Relaxed structures: R-3m PdCoO2(01-12) on Fm-3m VH2(110)

3 cells of PdCoO2(01-12) on 4 of VH2(110), with [01-1-1] along [1-10]; the film is strained by −1.0% and −3.6% in the plane and +2.4% along its normal. The learned potential PET-MAD placed the film on the substrate, for up to three pairs of terminations. DFT then relaxed up to 6 Å on each side of the interface, with the rest of the substrate held and the rest of the film rigid, and the same atoms of each slab alone.

The interface (15 Co, 56 H, 30 O, 15 Pd and 28 V atoms), relaxed in r2SCAN+rVV10:
144
Lattice="5.9139 0 0 0 8.3635 0 0 0 34.56" pbc="T T F"
H 1.487 1.002 6.623
H 4.444 1.002 6.623
H 1.49 3.163 6.62
H 4.447 3.163 6.62
H 1.487 5.184 6.623
H 4.444 5.184 6.623
H 1.49 7.345 6.62
H 4.447 7.345 6.62
V 0.011 4.173 7.045
V 2.968 4.173 7.045
V 0.011 8.354 7.045
V 2.968 8.354 7.045
V 1.476 2.089 8.112
V 4.433 2.089 8.112
V 1.476 6.271 8.112
V 4.433 6.271 8.112
H 2.956 1.143 8.259
H 5.913 1.143 8.259
H 2.955 3.031 8.265
H 5.912 3.031 8.265
H 2.956 5.325 8.259
H 5.913 5.325 8.259
H 2.955 7.213 8.265
H 5.912 7.213 8.265
H 1.478 1.062 9.642
H 4.435 1.062 9.642
H 1.478 3.116 9.642
H 4.435 3.116 9.642
H 1.478 5.243 9.642
H 4.435 5.243 9.642
H 1.478 7.298 9.642
H 4.435 7.298 9.642
V 2.956 0 9.654
V 5.913 0 9.654
V 2.956 4.182 9.654
V 5.913 4.182 9.654
H 0 1.045 11.107
H 2.957 1.045 11.107
V 1.479 2.091 11.107
V 4.435 2.091 11.107
H 0 3.136 11.107
H 2.957 3.136 11.107
H 0 5.227 11.107
H 2.957 5.227 11.107
V 1.479 6.273 11.107
V 4.435 6.273 11.107
H 0 7.318 11.107
H 2.957 7.318 11.107
V 2.956 4.181 12.549
V 0.011 0 12.601
V 2.964 -0.001 12.611
H 1.491 1.045 12.59
H 4.445 1.027 12.566
H 1.475 3.137 12.574
H 4.439 3.147 12.571
V 0 4.181 12.587
H 1.475 5.226 12.574
H 4.439 5.216 12.571
H 1.491 7.318 12.59
H 4.445 7.336 12.566
V 4.454 2.083 14.028
H 2.952 3.109 14.019
H 2.952 5.253 14.02
V 4.454 6.278 14.028
H 0.01 1.053 14.055
H 2.973 1.063 14.081
V 1.479 2.091 14.063
H 0.01 3.126 14.064
H 0.009 5.235 14.065
V 1.479 6.271 14.063
H 0.01 7.309 14.054
H 2.973 7.299 14.081
H 4.425 3.134 15.442
V 2.605 4.181 15.422
H 4.425 5.226 15.441
H 1.477 1.044 15.499
H 4.509 1.046 15.466
V 0.097 4.179 15.508
H 1.476 7.317 15.5
H 4.509 7.314 15.466
V 0.046 8.362 15.504
V 2.972 8.362 15.597
H 1.4 2.903 15.97
H 1.399 5.457 15.966
O 3.008 1.314 17.106
O 3.008 7.048 17.107
O 3.107 4.181 17.206
Co 1.885 -0.001 17.739
Co 1.958 2.797 17.685
Co 1.958 5.565 17.685
Pd 4.884 1.365 17.789
Pd 4.884 6.997 17.789
Pd 4.971 4.181 17.858
O 0.849 1.422 18.354
O 0.938 4.181 18.375
O 0.849 6.94 18.355
O 2.517 -0.001 19.593
O 2.546 2.766 19.562
O 2.546 5.596 19.562
Pd 4.383 -0.001 20.212
Co 1.438 1.397 20.169
Pd 4.402 2.777 20.203
Co 1.473 4.181 20.173
Pd 4.401 5.585 20.203
Co 1.438 6.965 20.169
O 0.346 -0.001 20.785
O 0.366 2.798 20.781
O 0.366 5.565 20.781
O 1.999 1.393 21.984
O 2.003 4.181 21.992
O 1.999 6.97 21.984
Co 0.911 0 22.588
Pd 3.867 1.391 22.587
Co 0.911 2.788 22.588
Pd 3.867 4.178 22.587
Co 0.911 5.576 22.588
Pd 3.867 6.966 22.587
O 5.734 1.393 23.181
O 5.734 4.181 23.181
O 5.734 6.969 23.181
O 1.457 2.786 24.393
O 1.457 5.574 24.393
O 1.457 8.362 24.393
Co 0.372 1.392 25.002
Pd 3.325 2.787 24.975
Co 0.372 4.18 25.002
Pd 3.325 5.575 24.975
Co 0.372 6.968 25.002
Pd 3.325 8.363 24.975
O 5.197 2.787 25.582
O 5.197 5.574 25.582
O 5.197 8.362 25.582
O 0.894 1.391 26.83
O 0.894 4.179 26.83
O 0.894 6.966 26.83
Pd 2.812 1.392 27.337
Pd 2.812 4.18 27.337
Pd 2.812 6.968 27.337
Co 5.642 2.784 27.376
Co 5.642 5.572 27.376
Co 5.642 8.36 27.376
O 4.649 1.391 28.001
O 4.649 4.178 28.001
O 4.649 6.966 28.001

The strained slab of R-3m PdCoO2(01-12) alone (15 Co, 30 O and 15 Pd atoms), relaxed in r2SCAN+rVV10:
60
Lattice="5.9139 0 0 0 8.3635 0 0 0 24" pbc="T T F"
O 3.123 1.391 6.601
O 3.123 4.179 6.601
O 3.123 6.967 6.601
Pd 4.968 1.391 7.235
Co 2.117 2.785 7.214
Pd 4.968 4.179 7.235
Co 2.117 5.573 7.214
Pd 4.968 6.966 7.235
Co 2.117 8.361 7.214
O 0.96 1.391 7.774
O 0.96 4.179 7.774
O 0.96 6.967 7.774
O 2.576 2.784 9.01
O 2.576 5.572 9.01
O 2.576 8.36 9.01
Co 1.484 1.391 9.588
Pd 4.442 2.784 9.605
Co 1.484 4.178 9.588
Pd 4.442 5.572 9.605
Co 1.484 6.966 9.588
Pd 4.442 8.36 9.605
O 0.394 2.784 10.192
O 0.394 5.572 10.192
O 0.394 8.36 10.192
O 2.033 1.39 11.408
O 2.033 4.178 11.408
O 2.033 6.965 11.408
Pd 3.9 1.387 12.002
Co 0.943 2.784 12.003
Pd 3.9 4.175 12.002
Co 0.943 5.572 12.003
Pd 3.9 6.963 12.002
Co 0.943 8.36 12.003
O 5.766 1.39 12.596
O 5.766 4.178 12.596
O 5.766 6.966 12.596
O 1.49 2.783 13.809
O 1.49 5.571 13.809
O 1.49 8.359 13.809
Co 0.405 1.389 14.417
Pd 3.358 2.784 14.39
Co 0.405 4.177 14.417
Pd 3.358 5.571 14.39
Co 0.405 6.965 14.417
Pd 3.358 8.359 14.39
O 5.229 2.783 14.997
O 5.229 5.571 14.997
O 5.229 8.359 14.997
O 0.926 1.387 16.245
O 0.926 4.175 16.245
O 0.926 6.963 16.245
Pd 2.844 1.389 16.752
Co 5.675 2.781 16.791
Pd 2.844 4.177 16.752
Co 5.675 5.569 16.791
Pd 2.844 6.965 16.752
Co 5.675 8.357 16.791
O 4.682 1.387 17.416
O 4.682 4.175 17.416
O 4.682 6.963 17.416
